Relaxed surfaces of In4Sb3P (Pmm2)

Miller indices refer to the conventional cell with roughly a = 4.6 Å, b = 9.2 Å, c = 6.4 Å. A slab's termination, or an adsorbate's site, needn't be the most stable one. Unless it was free, the lattice is the bulk crystal's, which may come from another functional.

A (010) slab (4 In, 1 P and 3 Sb atoms), relaxed in RPBE with the first 4 atoms held:
8
Lattice="4.6188 0 0 0 6.5359 0 0 0 21.1903" pbc="T T F"
Sb 0 1.554 9.581
In 2.309 3.275 9.662
P 2.309 4.824 11.801
In 0 6.238 11.801
Sb 2.309 4.465 6.979
In 0 5.98 7.67
In 2.309 2.737 13.349
Sb 0 1.322 14.26

A (010) slab (4 In, 1 P and 3 Sb atoms), relaxed in RPBE with the first 4 atoms held:
8
Lattice="4.6188 0 0 0 6.5359 0 0 0 21.1903" pbc="T T F"
Sb 2.309 4.465 5.729
In 0 5.98 6.42
Sb 0 1.554 8.331
In 2.309 3.275 8.412
P 2.309 4.835 10.542
In 0 6.296 10.676
In 2.309 2.797 12.143
Sb 0 1.393 13.099

A (010) slab (4 In, 1 P and 3 Sb atoms), relaxed in RPBE with the first 4 atoms held:
8
Lattice="4.6188 0 0 0 6.5359 0 0 0 21.1903" pbc="T T F"
Sb 0 1.322 5.68
In 2.309 2.737 6.592
P 2.309 4.824 8.14
In 0 6.238 8.14
Sb 0 1.584 10.365
In 2.309 3.361 10.372
In 0 6.055 12.316
Sb 2.309 4.544 13.04

A (010) slab (8 In, 2 P and 6 Sb atoms), relaxed in RPBE with the first 8 atoms held:
16
Lattice="4.6188 6.5359 0 -4.6188 6.5359 0 0 0 21.1903" pbc="T T F"
Sb -2.309 4.465 5.729
Sb 2.309 4.465 5.729
In 0 5.98 6.42
In 0 12.516 6.42
Sb 0 1.554 8.331
Sb 0 8.09 8.331
In -2.309 3.275 8.412
In 2.309 3.275 8.412
P 2.303 4.831 10.545
P -2.32 4.824 10.55
In -0.011 6.288 10.679
In -0.008 12.826 10.675
In -2.313 9.331 12.147
In 2.292 9.314 12.143
Sb -0.008 1.393 13.099
Sb -0.016 7.915 13.108

A (010) slab with CO added as an adsorbate (1 C, 8 In, 1 O, 2 P and 6 Sb atoms), relaxed in RPBE with the first 8 atoms held:
18
Lattice="4.6188 6.5359 0 -4.6188 6.5359 0 0 0 21.1903" pbc="T T F"
Sb -2.309 4.465 5.729
Sb 2.309 4.465 5.729
In 0 5.98 6.42
In 0 12.516 6.42
Sb 0 1.554 8.331
Sb 0 8.09 8.331
In -2.309 3.275 8.412
In 2.309 3.275 8.412
P -2.309 4.833 10.548
P 2.309 4.829 10.541
In 0.004 6.297 10.675
In -0.004 12.832 10.675
In 2.309 9.33 12.145
In -2.309 9.366 12.196
Sb -0.006 1.384 13.103
Sb 0.006 7.92 13.103
C 2.309 4.397 14.877
O 2.309 4.612 15.996

A (010) slab with CO added as an adsorbate (1 C, 8 In, 1 O, 2 P and 6 Sb atoms), relaxed in RPBE with the first 8 atoms held:
18
Lattice="4.6188 6.5359 0 -4.6188 6.5359 0 0 0 21.1903" pbc="T T F"
Sb 0 1.322 5.68
Sb 0 7.858 5.68
In -2.309 9.273 6.592
In 2.309 9.273 6.592
P -2.309 4.824 8.14
P 2.309 4.824 8.14
In 0 6.238 8.14
In 0 12.774 8.14
Sb 0 1.585 10.367
In -2.314 3.359 10.372
In 2.314 3.359 10.372
Sb 0 8.114 10.363
In 0 12.59 12.314
In 0 6.082 12.355
Sb -2.312 4.543 13.038
Sb 2.312 4.543 13.038
C 0 7.677 15.137
O 0 7.997 16.23

A (010) slab with CO added as an adsorbate (1 C, 8 In, 1 O, 2 P and 6 Sb atoms), relaxed in RPBE with the first 8 atoms held:
18
Lattice="4.6188 6.5359 0 -4.6188 6.5359 0 0 0 21.1903" pbc="T T F"
Sb -2.309 4.465 5.729
Sb 2.309 4.465 5.729
In 0 5.98 6.42
In 0 12.516 6.42
Sb 0 1.554 8.331
Sb 0 8.09 8.331
In -2.309 3.275 8.412
In 2.309 3.275 8.412
P -2.307 4.829 10.552
P 2.307 4.829 10.552
In 0 6.3 10.678
In 0 12.83 10.674
In -2.302 9.323 12.146
In 2.302 9.323 12.146
Sb 0 1.392 13.103
Sb 0 7.916 13.117
O 0 3.126 18.109
C 0 2.075 18.549

A (010) slab with C added as an adsorbate (1 C, 8 In, 2 P and 6 Sb atoms), relaxed in RPBE with the first 8 atoms held:
17
Lattice="4.6188 6.5359 0 -4.6188 6.5359 0 0 0 21.1903" pbc="T T F"
Sb 0 1.322 5.68
Sb 0 7.858 5.68
In -2.309 9.273 6.592
In 2.309 9.273 6.592
P -2.309 4.824 8.14
P 2.309 4.824 8.14
In 0 6.238 8.14
In 0 12.774 8.14
In -2.321 9.746 10.319
Sb -0.112 1.555 10.4
In -2.339 3.525 10.444
Sb 0.089 8.096 10.39
C -1.821 4.866 12.145
In 0.208 5.79 12.071
In 4.328 6.236 12.599
Sb 2.347 4.263 13.046
Sb -2.372 5.852 13.858

A (010) slab (8 In, 2 P and 6 Sb atoms), relaxed in RPBE with the first 8 atoms held:
16
Lattice="4.6188 6.5359 0 -4.6188 6.5359 0 0 0 21.1903" pbc="T T F"
Sb 0 1.322 5.68
Sb 0 7.858 5.68
In -2.309 9.273 6.592
In 2.309 9.273 6.592
P -2.309 4.824 8.14
P 2.309 4.824 8.14
In 0 6.238 8.14
In 0 12.774 8.14
Sb 0.004 1.58 10.368
In -2.308 3.353 10.368
In 2.314 3.359 10.371
Sb 0 8.112 10.369
In 0.001 6.04 12.313
In 0.007 12.581 12.312
Sb -2.306 4.531 13.041
Sb 2.315 4.54 13.041

A (010) slab with In3Sb3 beyond the crystal's formula (7 In, 1 P and 6 Sb atoms), relaxed in r2SCAN+rVV10:
14
Lattice="4.4932 0 0 0 6.3516 0 0 0 28.1908" pbc="T T F"
Sb 0 1.397 6.876
In 2.247 2.772 7.795
In 0 0.134 9.415
Sb 2.247 4.814 9.695
Sb 0 1.575 11.877
In 2.247 3.254 12.065
P 2.247 4.801 14.095
In 0 6.17 14.095
In 2.247 3.254 16.126
Sb 0 1.575 16.314
Sb 2.247 4.814 18.496
In 0 0.134 18.776
In 2.247 2.772 20.396
Sb 0 1.397 21.315

A (010) slab with In3PSb2 beyond the crystal's formula (7 In, 2 P and 5 Sb atoms), relaxed in r2SCAN+rVV10:
14
Lattice="4.4932 0 0 0 6.3516 0 0 0 27.6572" pbc="T T F"
Sb 0 1.432 6.826
In 2.247 2.782 7.803
In 0 6.176 9.176
P 2.247 4.793 9.36
Sb 0 1.573 11.431
In 2.247 3.273 11.455
In 0 0.123 13.829
Sb 2.247 4.793 13.829
Sb 0 1.573 16.226
In 2.247 3.273 16.202
P 2.247 4.793 18.297
In 0 6.176 18.481
In 2.247 2.782 19.854
Sb 0 1.432 20.831

A (010) slab with InSb beyond the crystal's formula (5 In, 1 P and 4 Sb atoms), relaxed in r2SCAN+rVV10:
10
Lattice="4.4932 0 0 0 6.3516 0 0 0 23.3499" pbc="T T F"
Sb 2.247 4.527 6.912
In 0 5.995 7.637
Sb 0 1.681 9.52
In 2.247 3.38 9.527
P 2.247 4.824 11.675
In 0 6.209 11.675
Sb 0 1.681 13.83
In 2.247 3.38 13.823
In 0 5.995 15.713
Sb 2.247 4.527 16.438

A (010) slab with In6Sb4 beyond the crystal's formula (14 In, 2 P and 10 Sb atoms), relaxed in r2SCAN+rVV10:
26
Lattice="4.4932 0 0 0 12.7032 0 0 0 28.1908" pbc="T T F"
Sb 0 1.423 6.911
In 2.247 2.77 7.857
In 2.247 8.457 8.402
In 0 0.088 9.423
In 0 6.669 9.355
Sb 2.247 11.107 9.579
Sb 2.247 4.9 9.671
Sb 0 1.606 11.844
Sb 0 7.999 11.917
In 2.247 3.29 12.038
In 2.247 9.718 12.052
P 2.247 4.817 14.095
In 0 6.194 14.095
P 2.247 11.24 14.095
In 0 12.598 14.095
In 2.247 9.718 16.139
In 2.247 3.29 16.152
Sb 0 1.606 16.347
Sb 0 7.999 16.274
Sb 2.247 4.9 18.519
Sb 2.247 11.107 18.612
In 0 0.088 18.768
In 0 6.669 18.836
In 2.247 8.457 19.789
In 2.247 2.77 20.334
Sb 0 1.423 21.28

A (010) slab with In8Sb6 beyond the crystal's formula (16 In, 2 P and 12 Sb atoms), relaxed in r2SCAN+rVV10:
30
Lattice="4.4932 0 0 0 12.7032 0 0 0 32.3598" pbc="T T F"
In 0 11.17 8.041
Sb 0 7.741 8.933
Sb 0 1.502 9.061
In 2.247 9.446 9.321
In 2.247 2.868 9.988
In 0 6.647 11.504
In 0 0.116 11.591
Sb 2.247 11.119 11.667
Sb 2.247 4.951 11.815
Sb 0 1.643 13.976
Sb 0 8.015 13.983
In 2.247 3.325 14.138
In 2.247 9.695 14.12
P 2.247 4.861 16.18
In 0 6.233 16.18
P 2.247 11.219 16.18
In 0 12.576 16.18
In 2.247 3.325 18.222
In 2.247 9.695 18.24
Sb 0 1.643 18.384
Sb 0 8.015 18.377
Sb 2.247 4.951 20.545
Sb 2.247 11.119 20.692
In 0 0.116 20.769
In 0 6.647 20.856
In 2.247 2.868 22.372
In 2.247 9.446 23.039
Sb 0 1.502 23.299
Sb 0 7.741 23.427
In 0 11.17 24.319

A (010) slab with In4Sb6 beyond the crystal's formula (12 In, 2 P and 12 Sb atoms), relaxed in r2SCAN+rVV10:
26
Lattice="4.4932 0 0 0 12.7032 0 0 0 28.1908" pbc="T T F"
Sb 0 7.685 6.93
Sb 0 2.73 7.938
In 2.247 9.066 7.871
Sb 2.247 4.104 9.432
In 0 6.191 9.353
In 0 0.323 9.481
Sb 2.247 11.276 9.599
Sb 0 7.782 11.774
In 2.247 9.514 11.901
Sb 0 1.414 12.073
In 2.247 3.079 12.141
P 2.247 4.754 14.095
In 0 6.138 14.095
P 2.247 10.864 14.095
In 0 12.199 14.095
In 2.247 3.079 16.049
Sb 0 1.414 16.118
In 2.247 9.514 16.29
Sb 0 7.782 16.416
Sb 2.247 11.276 18.591
In 0 0.323 18.709
Sb 2.247 4.104 18.759
In 0 6.191 18.838
Sb 0 2.73 20.252
In 2.247 9.066 20.32
Sb 0 7.685 21.26

A (010) slab with In4 beyond the crystal's formula (12 In, 2 P and 6 Sb atoms), relaxed in r2SCAN+rVV10:
20
Lattice="4.4932 0 0 0 12.7032 0 0 0 28.1908" pbc="T T F"
Sb 2.247 11.012 9.445
In 2.247 7.771 9.482
In 0 5.567 10.053
In 0 12.506 10.223
In 2.247 3.952 11.651
Sb 0 2.082 11.841
Sb 0 8.107 11.893
In 2.247 9.915 12.147
In 0 0.139 13.965
P 2.247 5.114 14.041
P 2.247 11.466 14.149
In 0 6.491 14.225
In 2.247 3.564 16.043
Sb 0 1.756 16.298
Sb 0 8.434 16.35
In 2.247 10.303 16.54
In 0 6.154 17.968
In 0 11.918 18.138
In 2.247 1.42 18.709
Sb 2.247 4.661 18.746

A (122) slab (20 In, 5 P and 15 Sb atoms), relaxed in r2SCAN+rVV10 with the first 8 atoms held:
40
Lattice="11.0045 0 0 -3.666 10.3962 0 0 0 23.6285" pbc="T T F"
In -0.171 4.025 11.665
P 8.213 3.933 11.826
Sb 4.54 6.45 11.77
In 7.341 6.355 11.796
Sb 0.868 9.138 11.813
Sb 0.871 1.423 11.869
In 3.67 9.101 11.876
In 3.671 1.448 11.963
Sb 0.798 8.828 6.929
Sb 0.779 1.292 6.972
Sb 8.073 3.784 7.053
P 4.312 6.385 7.294
In 3.429 0.894 7.79
In 6.764 6.133 7.846
In -0.246 3.757 7.884
In 3.425 8.674 7.862
In 3.426 5.267 9.434
In 0.033 7.727 9.437
In 0.093 0.126 9.479
Sb 8.223 7.81 9.534
Sb 8.28 0.102 9.613
Sb 4.562 2.691 9.603
In 7.389 2.799 9.632
P 0.831 5.273 9.611
P 4.627 2.706 13.996
In 7.239 2.769 13.993
Sb 0.889 5.243 13.995
Sb 8.214 0.11 14.142
In 3.711 5.125 14.127
Sb 8.212 7.822 14.074
In 0.02 7.914 14.237
In 0.027 0.119 14.252
In 3.411 1.175 15.635
In -0.266 3.41 15.744
In 7.022 6.112 15.924
In 3.301 8.743 15.913
P 0.969 1.287 16.327
Sb 8.063 3.605 16.592
Sb 4.331 6.239 16.681
Sb 0.656 9.144 16.718

A (010) slab (8 In, 2 P and 6 Sb atoms), relaxed in r2SCAN+rVV10 with the first 8 atoms held:
16
Lattice="4.4932 0 0 0 6.3516 0 0 0 30.0085" pbc="T T F"
P 2.247 4.694 11.675
In 0 6.055 11.675
Sb 0 1.509 13.829
In 2.247 3.182 13.759
In 0 0.002 16.18
Sb 2.247 4.677 16.18
Sb 0 1.509 18.531
In 2.247 3.182 18.6
Sb 2.247 4.4 6.917
In 0 5.87 7.641
Sb 0 1.547 9.533
In 2.247 3.246 9.527
P 2.247 4.735 20.661
In 0 6.131 20.801
In 2.247 2.726 22.221
Sb 0 1.361 23.172

A (100) slab (12 In, 3 P and 9 Sb atoms), relaxed in r2SCAN+rVV10 with the first 8 atoms held:
24
Lattice="6.3516 0 0 0 9.0099 0 0 0 25.5731" pbc="T T F"
Sb 4.677 0 11.663
In 3.182 2.42 11.663
P 4.694 4.505 11.663
In 3.182 6.589 11.663
In 0.002 0 13.91
Sb 1.509 2.351 13.91
In 6.055 4.505 13.91
Sb 1.509 6.659 13.91
Sb 4.941 0 6.774
P 4.894 4.505 7.175
In 3.624 2.361 7.622
In 3.624 6.649 7.622
In 6.248 0 9.305
Sb 1.483 2.313 9.411
Sb 1.483 6.696 9.411
In 6.071 4.505 9.451
P 4.618 4.505 16.054
Sb 4.631 0 16.152
In 3.1 2.407 16.269
In 3.1 6.602 16.269
In 0.183 4.505 17.726
In 0.453 0 17.893
Sb 1.68 2.366 18.731
Sb 1.68 6.644 18.731

A (122) slab (40 In, 10 P and 30 Sb atoms), relaxed in r2SCAN+rVV10 with the first 32 atoms held:
80
Lattice="11.0237 0 0 -3.7043 20.7563 0 0 0 25.5779" pbc="T T F"
In 7.512 1.42 11.367
In 0.148 11.798 11.367
In -0.152 3.939 11.498
P 8.297 3.921 11.527
Sb 0.868 6.548 11.472
Sb 4.625 9.118 11.515
P 0.933 14.3 11.527
In 3.507 14.317 11.498
Sb 4.528 16.926 11.472
Sb -2.739 19.496 11.515
Sb 4.712 1.302 11.57
In 3.658 6.487 11.578
Sb 8.371 11.68 11.57
In 7.318 16.865 11.578
In 7.464 9.031 11.665
In 0.1 19.409 11.665
In 7.512 5.31 13.615
In 0.148 15.688 13.615
Sb 8.232 0.061 13.719
In -0.152 7.829 13.745
Sb 0.868 10.439 13.719
In 3.507 18.207 13.745
In 11.022 -0.001 13.826
Sb 0.965 2.63 13.763
Sb 4.712 5.193 13.818
P 8.297 7.812 13.775
In 3.658 10.377 13.826
Sb 4.625 13.008 13.763
Sb -2.652 15.571 13.818
P 0.933 18.19 13.775
In 3.804 2.543 13.913
In 7.464 12.922 13.913
In 8.569 2.982 8.321
Sb 0.697 2.88 8.926
Sb 4.526 5.46 8.997
Sb 8.139 8.043 9.047
Sb 4.332 13.276 8.952
Sb 8.177 15.791 9.042
Sb 0.718 18.425 9.031
P 8.304 0.291 9.166
P 0.849 10.674 9.173
In 10.767 0.412 9.738
In 3.387 18.79 9.718
In 3.425 3.049 9.801
In 7.236 5.492 9.788
In -0.212 8.457 9.751
In 3.294 10.824 9.757
In 6.998 13.374 9.814
In -0.164 15.872 9.87
Sb 8.516 3.93 15.927
P 8.318 11.617 15.948
Sb 0.948 14.298 15.944
In 0.139 19.579 15.93
P 4.614 1.306 15.993
In 7.193 1.434 16.017
Sb 0.832 6.225 15.973
In 7.53 9.107 15.958
Sb 4.612 16.904 16.014
Sb 4.698 9.088 16.063
In -0.121 11.68 16.073
Sb -2.728 19.565 16.118
In 3.657 6.472 16.193
In 3.763 14.222 16.186
In 7.441 16.839 16.217
In 0.37 3.171 16.503
In 3.271 3.216 17.291
In 6.962 5.566 17.601
In 7.296 13.292 17.588
In -0.243 8.12 17.709
In -0.378 16.038 17.681
In 3.436 10.849 17.827
In 3.408 18.662 17.82
Sb 0.005 0.654 18.074
P 4.547 5.213 18.24
P 8.236 15.554 18.281
Sb 8.216 0.382 18.466
Sb 8.083 8.016 18.503
Sb 0.696 18.503 18.512
Sb 0.732 10.623 18.57
Sb 4.698 13.207 18.664

A (110) slab (24 In, 6 P and 18 Sb atoms), relaxed in r2SCAN+rVV10:
48
Lattice="10.0681 0 0 0 12.7032 0 0 0 26.4029" pbc="T T F"
Sb 0.506 2.181 7.128
Sb 8.532 4.165 7.648
Sb 8.141 11.089 7.702
In 5.667 12.229 8.213
In 2.722 2.811 8.715
In 3.901 10.139 8.905
In 9.779 0.21 9.06
P 5.103 7.964 9.108
P 4.96 1.735 9.332
In 9.84 5.818 9.462
In 7.07 9.485 9.832
In 7.048 3.229 9.955
Sb 1.839 11.415 10.273
Sb 2.259 5.002 10.368
Sb 9.145 8 11.076
In 4.229 6.905 11.226
In 3.926 0.346 11.338
Sb 9.022 1.706 11.322
Sb 6.036 4.862 12.037
Sb 5.997 11.196 11.978
In 1.116 3.282 12.336
In 1.117 9.613 12.298
In 8.137 6.34 13.142
P 3.047 8.147 13.15
P 3.011 1.795 13.253
In 7.989 12.692 13.261
In 4.941 3.261 14.105
In 4.941 9.633 14.067
Sb 0.06 4.845 14.425
Sb 0.022 11.214 14.366
In 2.132 6.698 15.065
Sb 7.104 8.057 15.081
In 1.828 0.553 15.177
Sb 6.981 1.649 15.327
Sb 3.798 11.354 16.035
Sb 4.218 5.063 16.13
In 9.078 9.581 16.448
In 9.056 3.134 16.571
In 6.286 12.17 16.94
P 1.098 8.086 17.071
P 0.955 1.613 17.294
In 6.346 6.562 17.343
In 2.157 3.788 17.498
In 3.336 9.163 17.688
In 0.391 5.877 18.19
Sb 7.984 4.737 18.701
Sb 7.594 10.516 18.755
Sb 5.551 8.532 19.274

A (112) slab (20 In, 5 P and 15 Sb atoms), relaxed in r2SCAN+rVV10 with the first 16 atoms held:
40
Lattice="10.0681 0 0 -4.0105 10.2477 0 0 0 26.1577" pbc="T T F"
In 6.899 2.694 10.901
Sb 5.959 5.333 10.854
In 2.026 8.854 11.333
P 5.034 1.027 11.511
In 1.163 4.39 12.24
Sb 0.099 6.98 12.154
Sb -1.003 2.616 12.743
In -4.01 10.246 12.813
Sb 3.953 8.489 13.346
In 4.894 5.85 13.394
In 4.031 1.761 13.825
P 3.029 4.183 14.003
Sb -1.906 10.136 14.647
In -0.842 7.545 14.733
Sb 7.06 5.771 15.236
In 8.063 3.154 15.306
Sb 4.543 0.932 7.052
Sb -1.25 6.686 7.473
In 0.781 8.539 7.784
Sb 7.149 2.107 8.053
In -0.788 4.121 8.643
In 4.684 10.208 8.895
P 3.024 8.228 9.028
In 3.622 5.836 9.49
In 3.347 1.232 9.58
Sb 1.924 3.696 9.555
In -1.99 7.125 10.177
Sb -2.945 9.796 10.225
Sb 5.962 1.375 15.841
In 3.091 9.013 15.963
P 1.165 7.23 16.337
In 1.963 4.592 16.403
In 0.872 0.526 17.151
In 5.461 6.423 17.431
Sb -0.185 3.141 17.45
In 0.027 8.79 17.825
In 4.292 2.114 17.955
Sb 4.872 9.048 18.16
Sb 3.679 4.705 18.71
P 2.848 0.278 18.983

A (112) slab (20 In, 5 P and 15 Sb atoms), relaxed in r2SCAN+rVV10 with the first 14 atoms held:
40
Lattice="10.0681 0 0 -4.0105 10.2477 0 0 0 26.7152" pbc="T T F"
In 2.026 8.854 11.247
P 5.034 1.027 11.425
Sb 0.099 6.98 12.069
In 1.163 4.39 12.154
Sb -1.003 2.616 12.657
In -4.01 10.246 12.727
In 4.894 5.85 13.308
Sb 3.953 8.489 13.26
In 4.031 1.761 13.739
P 3.029 4.183 13.917
In -0.842 7.545 14.647
Sb -1.906 10.136 14.561
Sb 7.06 5.771 15.15
In 8.063 3.154 15.22
Sb -1.186 6.667 7.385
Sb 7.625 2.261 7.928
In 0.509 8.842 8.08
In -0.336 4.129 8.206
In 4.778 10.153 8.782
P 2.967 8.309 8.853
In 3.712 5.914 9.312
In 3.407 0.958 9.445
Sb 2.128 3.612 9.456
In -1.967 7.019 10.116
Sb -2.935 9.683 10.164
In 6.956 2.597 10.718
Sb 5.994 5.276 10.747
Sb 6.032 1.285 15.7
In 3.141 8.921 15.965
P 1.194 7.249 16.19
In 2.103 4.811 16.331
In 0.971 0.208 17.302
Sb -0.079 3.226 17.252
In 6.133 6.059 17.802
In 4.279 1.784 17.857
Sb 4.961 8.717 18.118
In -0.384 7.719 18.155
Sb 3.845 4.484 18.541
P -1.018 10.098 18.874
Sb -1.382 5.214 19.072

A (001) slab (16 In, 4 P and 12 Sb atoms), relaxed in r2SCAN+rVV10 with the first 16 atoms held:
32
Lattice="8.9865 0 0 0 9.0099 0 0 0 25.5358" pbc="T T F"
Sb 2.247 0 10.337
Sb 6.74 0 10.337
P 2.247 4.505 10.355
P 6.74 4.505 10.355
In 0 4.505 11.716
In 4.493 4.505 11.716
In 0 0 12.014
In 4.493 0 12.014
Sb 0 2.351 13.522
Sb 4.493 2.351 13.522
Sb 0 6.659 13.522
Sb 4.493 6.659 13.522
In 2.247 2.42 15.195
In 6.74 2.42 15.195
In 2.247 6.589 15.195
In 6.74 6.589 15.195
Sb 4.493 3.079 6.926
Sb 4.493 5.94 6.931
Sb 0 3.148 7.287
Sb 0 5.869 7.279
In 2.435 2.475 8.805
In 6.551 2.475 8.805
In 2.428 6.535 8.807
In 6.558 6.535 8.807
P 2.193 4.531 16.748
P 6.794 4.531 16.748
Sb 1.953 8.995 16.778
Sb 7.034 8.995 16.778
In 4.493 0.764 17.5
In 4.493 3.628 17.47
In 0 3.307 17.865
In 0 0.453 19.112

A (012) slab (32 In, 8 P and 24 Sb atoms), relaxed in r2SCAN+rVV10 with the first 24 atoms held:
64
Lattice="8.9865 0 0 0 19.1064 0 0 0 25.5394" pbc="T T F"
P 2.247 14.307 10.898
P 6.74 14.307 10.898
In 0 0.001 10.965
In 4.493 0.001 10.965
Sb 0 2.719 11.606
Sb 4.493 2.719 11.606
In 2.247 7.273 11.774
In 6.74 7.273 11.774
In 0 14.759 12.182
In 4.493 14.759 12.182
Sb 2.247 10.052 12.379
Sb 6.74 10.052 12.379
In 2.247 3.341 13.16
In 6.74 3.341 13.16
Sb 0 17.391 13.169
Sb 4.493 17.391 13.169
P 2.247 5.809 13.893
P 6.74 5.809 13.893
In 0 10.61 13.961
In 4.493 10.61 13.961
Sb 0 13.328 14.601
Sb 4.493 13.328 14.601
In 2.247 17.882 14.77
In 6.74 17.882 14.77
Sb 0.039 14.099 7.035
Sb 4.498 14.079 7.06
In 4.528 8.658 7.25
P 2.275 3.904 7.851
P 6.759 3.913 7.881
In 1.558 8.976 8.175
In 2.27 1.57 8.365
In 6.748 1.578 8.395
Sb 4.463 11.563 8.513
Sb 8.944 11.568 8.463
In 2.263 15.106 8.478
In 6.766 15.057 8.464
In 0.041 4.366 9.253
In 4.506 4.398 9.27
Sb 2.248 18.156 9.384
Sb 6.741 18.151 9.382
Sb 0.004 7.081 10.044
Sb 4.49 7.118 10.046
In 6.711 11.836 10.201
In 2.211 11.867 10.209
Sb 6.739 1.482 15.228
In 4.537 5.862 15.314
Sb 2.254 1.597 15.397
In 8.931 5.971 15.358
Sb 4.488 8.678 16.09
In 2.288 14.078 16.213
In 6.699 14.058 16.211
Sb 0 8.893 16.265
In 8.896 1.963 16.927
In 4.591 1.908 16.956
P 2.246 16.628 17.012
P 6.743 16.601 16.999
In 2.37 10.153 17.146
In 6.612 10.139 17.153
In 4.512 18.032 17.502
In 8.969 18.066 17.512
Sb 5.273 4.568 17.81
Sb 8.182 4.599 17.824
Sb 3.042 12.484 18.527
Sb 5.945 12.474 18.528

A (221) slab (24 In, 6 P and 18 Sb atoms), relaxed in r2SCAN+rVV10 with the first 16 atoms held:
48
Lattice="10.0681 0 0 -2.0052 13.3244 0 0 0 24.5421" pbc="T T F"
Sb 9.066 2.204 11.043
Sb 5.959 5.513 11.003
P 3.029 8.849 11.048
Sb 0.099 12.202 11.088
In 4.031 0.889 11.459
In 8.063 7.267 11.549
In 4.894 10.571 11.479
In 1.163 3.954 11.622
Sb 3.953 12.782 12.92
P 3.029 2.794 12.965
Sb 0.099 6.146 13.004
Sb 7.06 9.473 12.96
In 4.894 4.516 13.396
In 2.026 8.158 13.376
In 8.063 1.211 13.466
In -0.842 11.223 13.539
Sb 1.541 0.263 6.972
Sb 7.041 5.068 6.978
Sb 1.506 11.477 6.971
P 5.442 7.089 7.282
In -0.549 5.795 8.113
In 6.793 8.99 8.147
In 2.923 2.351 8.186
In 3.594 12.762 8.227
Sb 2.002 4.894 9.005
Sb 6.006 11.554 9.003
P 5.143 1.717 9.245
Sb -0.776 8.356 9.177
In 7.047 3.498 9.444
In 0.139 0.071 9.5
In 4.064 6.93 9.537
In 1.364 10.22 9.598
Sb 7.129 3.466 14.846
P 1.128 10.113 14.773
Sb 0.061 0.093 14.913
Sb 3.99 6.788 14.854
In 2.1 1.975 15.321
In 6.179 8.436 15.533
In 3.038 11.852 15.472
In -0.716 5.224 15.567
In -0.628 9.44 16.52
In 5.174 2.759 16.723
In 3.186 4.827 16.704
P 0.948 3.758 16.782
In 7.374 11.434 16.767
Sb 3.745 0.435 17.099
Sb 4.832 10.397 17.14
Sb 8.11 7.121 17.212

A (120) slab (32 In, 8 P and 24 Sb atoms), relaxed in r2SCAN+rVV10:
64
Lattice="12.7032 0 0 0 12.7254 0 0 0 27.0653" pbc="T T F"
In 8.229 8.163 7.693
In 6.334 3.226 8.354
Sb 1.807 11.27 8.386
Sb 10.591 1.159 8.541
Sb 8.627 11.717 8.473
Sb 4.429 1.368 8.584
Sb 1.201 4.515 8.588
In 12.609 9.389 8.645
In 3.056 6.449 8.742
Sb 8.193 5.113 8.781
P 4.922 7.969 8.931
P 10.841 7.786 9.025
In 6.542 0.05 10.142
In 12.641 12.707 10.145
In 3.282 9.582 10.227
In 9.602 3.11 10.415
In 3.15 3.255 10.4
In 12.397 6.157 10.429
In 9.565 9.745 10.366
In 6.186 6.311 10.53
Sb 1.556 7.871 11.778
Sb 1.45 1.599 11.923
P 4.68 4.718 11.924
Sb 7.989 7.987 11.925
Sb 4.849 11.269 11.865
P 10.977 4.665 11.983
Sb 7.819 1.687 12.056
Sb 11.196 11.217 12.086
In 3.191 6.221 13.387
In 12.396 3.144 13.505
In 9.574 6.234 13.485
In 0.068 9.458 13.549
In 6.42 9.646 13.517
In 3.223 0.146 13.58
In 6.045 3.235 13.56
In 9.542 0.158 13.678
Sb 1.468 4.692 15.009
Sb 4.845 7.888 14.979
P 4.625 1.715 15.082
P 11.032 1.661 15.142
Sb 7.802 4.781 15.142
Sb 1.637 11.117 15.141
Sb 11.201 7.836 15.2
Sb 7.908 11.234 15.287
In 12.537 0.068 16.535
In 6.045 0.222 16.636
In 9.502 3.124 16.665
In 3.25 3.269 16.65
In 3.213 9.36 16.699
In 9.634 9.522 16.838
In 0.19 6.329 16.923
In 6.289 6.398 16.921
P 4.489 11.319 18.04
P 11.274 11.136 18.134
Sb 1.842 1.266 18.285
In 9.408 12.655 18.324
In 6.258 9.716 18.42
Sb 7.553 1.865 18.478
Sb 10.781 5.011 18.481
Sb 4.24 5.22 18.524
Sb 2.275 7.388 18.593
In 12.686 3.153 18.711
Sb 8.158 7.835 18.679
In 1.877 10.941 19.372
